Relaxed point defects in Cr2B (I4/mcm)

Each is one defect in a periodic cell, named by the atoms that it adds and removes. Nearby atoms may have rearranged, and its site needn't be the most stable one. Unless it was free, the lattice is the bulk crystal's, which may come from another functional.

Cu in place of one Cr atom (B32Cr63Cu), relaxed in PBEsol:
96
Lattice="-10.1692 0 0 5.0846 5.0846 8.4712 0 20.3383 16.9423" pbc="T T T"
Cr -9.331 1.699 2.105
Cr -4.243 1.694 2.117
B -7.622 2.539 3.161
B -2.541 2.543 3.17
Cr -4.235 3.392 4.236
Cr 0.844 3.386 4.228
Cr -6.783 4.242 4.234
Cr -1.695 4.24 4.228
B -5.084 5.086 5.301
B 0.003 5.082 5.289
Cr -1.691 5.92 6.346
Cr -3.379 4.243 6.353
Cr 1.694 4.237 6.359
Cr -6.79 5.922 6.354
Cr -4.247 6.784 6.367
Cr 0.842 6.779 6.355
B -5.081 5.075 7.402
B -0.004 5.09 7.431
B -7.636 7.631 7.402
B -2.532 7.631 7.354
Cr -3.379 5.922 8.471
Cr 1.705 5.927 8.471
Cr -5.969 6.743 8.471
Cr -0.872 6.799 8.471
Cu -4.251 8.461 8.471
Cr 0.842 8.472 8.471
Cr -6.79 9.332 8.471
Cr -1.701 9.326 8.471
B 2.533 7.631 9.54
B -0.005 10.166 9.531
B -2.532 7.631 9.588
B -5.081 10.179 9.588
Cr -5.928 8.465 10.576
Cr -0.829 8.468 10.602
Cr -3.371 9.341 10.611
Cr 1.7 9.332 10.589
Cr -6.791 11.021 10.596
Cr -1.701 11.011 10.599
Cr -9.326 11.871 10.588
Cr -4.243 11.882 10.602
B -5.088 10.174 11.632
B 0.002 10.174 11.652
B -7.63 12.714 11.653
B -2.538 12.714 11.652
Cr -3.385 11.013 12.706
Cr 1.697 11.016 12.714
Cr -5.927 11.869 12.707
Cr -0.839 11.872 12.712
Cr -4.235 13.561 12.707
Cr 0.844 13.555 12.714
Cr -6.783 14.411 12.708
Cr -1.695 14.409 12.714
B -2.541 12.712 13.773
B 2.547 12.708 13.781
B -5.082 15.258 13.761
B -0.003 15.258 13.781
Cr -0.843 13.549 14.838
Cr -5.914 13.553 14.812
Cr -3.384 14.417 14.824
Cr 1.714 14.425 14.802
Cr -6.785 16.095 14.815
Cr -1.707 16.105 14.818
Cr -9.328 16.967 14.812
Cr -4.241 16.956 14.826
B 0.004 15.264 15.826
B -5.09 15.251 15.882
B -7.63 17.791 15.882
B -2.537 17.793 15.902
Cr -3.387 16.084 16.942
Cr 1.699 16.095 16.942
Cr -5.932 16.949 16.942
Cr -0.828 16.924 16.942
Cr -4.248 18.632 16.942
Cr 0.845 18.638 16.942
Cr -6.797 19.493 16.942
Cr -1.7 19.501 16.942
B -2.537 17.793 17.982
B 2.539 17.791 18.002
B -5.088 20.344 17.982
B 0.004 20.329 18.011
Cr -5.925 18.64 19.059
Cr -0.848 18.638 19.059
Cr -3.39 19.491 19.055
Cr 1.705 19.496 19.061
Cr -6.775 21.174 19.067
Cr -1.705 21.175 19.059
B -5.082 20.335 20.124
B 0 20.34 20.112
Cr -3.385 21.182 21.179
Cr 1.697 21.185 21.17
Cr -5.927 22.038 21.178
Cr -0.839 22.042 21.173
B -2.538 22.883 22.232
B 2.539 22.884 22.231
Cr -0.84 23.724 23.297
Cr 4.237 23.722 23.297

Cu in place of one B atom (B31Cr64Cu), relaxed in PBEsol:
96
Lattice="-10.1692 0 0 5.0846 5.0846 8.4712 0 20.3383 16.9423" pbc="T T T"
Cr -4.248 1.713 2.123
Cr -9.282 1.79 2.173
B -7.599 2.559 3.211
B -2.555 2.568 3.21
Cr -4.245 3.389 4.243
Cr 0.845 3.395 4.242
Cr -6.779 4.25 4.243
Cr -1.694 4.247 4.241
B -5.082 5.086 5.318
B 0.003 5.086 5.301
Cr 1.696 4.242 6.349
Cr -1.69 5.93 6.35
Cr -9.325 6.785 6.35
Cr -3.383 4.236 6.352
Cr -6.781 5.936 6.352
Cr -4.232 6.785 6.352
B -5.082 5.086 7.401
B 0.003 5.086 7.412
B -7.65 7.644 7.388
B -2.524 7.654 7.389
Cr -3.295 5.969 8.418
Cr -5.966 6.873 8.418
Cr 1.7 5.933 8.469
Cr -0.83 6.795 8.468
Cr -4.235 8.474 8.469
Cr 0.838 8.479 8.472
Cr -6.791 9.339 8.467
Cr -1.689 9.336 8.472
B -2.528 7.64 9.526
B 2.533 7.641 9.527
B -5.082 10.171 9.536
B 0.003 10.171 9.536
Cr -0.834 8.477 10.589
Cr 4.238 8.472 10.593
Cr -3.371 9.336 10.594
Cr 1.696 9.334 10.59
Cr -6.793 11.005 10.594
Cr -1.691 11.008 10.59
Cr -4.233 11.87 10.593
Cr 0.84 11.864 10.59
B -5.082 10.171 11.639
B 0.002 10.171 11.647
B -7.649 12.697 11.683
B -2.524 12.688 11.683
Cr -3.386 11.01 12.712
Cr 1.7 11.007 12.713
Cr -5.924 11.861 12.713
Cr -0.834 11.868 12.714
Cr -4.233 13.558 12.711
Cr 0.842 13.559 12.713
Cr -6.78 14.406 12.711
Cr -1.688 14.413 12.713
B -2.538 12.714 13.763
B 2.546 12.711 13.763
B -5.082 15.255 13.751
B 0.003 15.255 13.772
Cr -5.92 13.556 14.819
Cr -0.841 13.562 14.821
Cr -3.382 14.417 14.819
Cr 1.701 14.414 14.821
Cr -6.782 16.093 14.819
Cr -1.696 16.097 14.821
Cr -9.322 16.948 14.82
Cr -4.244 16.955 14.819
B -5.082 15.255 15.876
B 0.003 15.255 15.884
B -7.599 17.782 15.861
B -2.556 17.773 15.861
Cr -3.391 16.09 16.943
Cr 1.712 16.087 16.939
Cr -5.917 16.946 16.943
Cr -0.844 16.952 16.94
Cr -4.25 18.631 16.939
Cr 0.885 18.553 16.888
Cr -6.778 19.493 16.94
Cr -1.784 19.456 16.889
B -2.552 17.785 17.996
B 2.557 17.786 17.996
B -5.082 20.34 18.007
Cu 0.002 20.34 18.003
Cr -0.883 18.551 19.115
Cr 4.253 18.628 19.066
Cr -3.383 19.49 19.064
Cr 1.791 19.455 19.115
Cr -6.781 21.189 19.064
Cr -1.786 21.224 19.115
B -5.082 20.34 20.11
B 0.002 20.339 20.13
Cr -3.391 21.182 21.184
Cr 1.7 21.189 21.182
Cr -5.921 22.036 21.183
Cr -0.846 22.037 21.182
B -2.541 22.881 22.234
B 2.544 22.884 22.234
Cr -0.839 23.726 23.292
Cr 4.237 23.725 23.294
